Relaxed structures from a DFT study of ZrB12 (Fm-3m)

They can include metastable forms and reference structures, such as a clean host or a free molecule. Learned potentials proposed many of the starting structures, and made any amorphous part.

A crystal (ZrB12), relaxed in rev-vdW-DF2:
{"group": "Fm-3m", "cell": {"a": 7.39}, "sites": [["B", "48i", 0, 0.1697, 0.3303], ["Zr", "4a", 0, 0, 0]]}
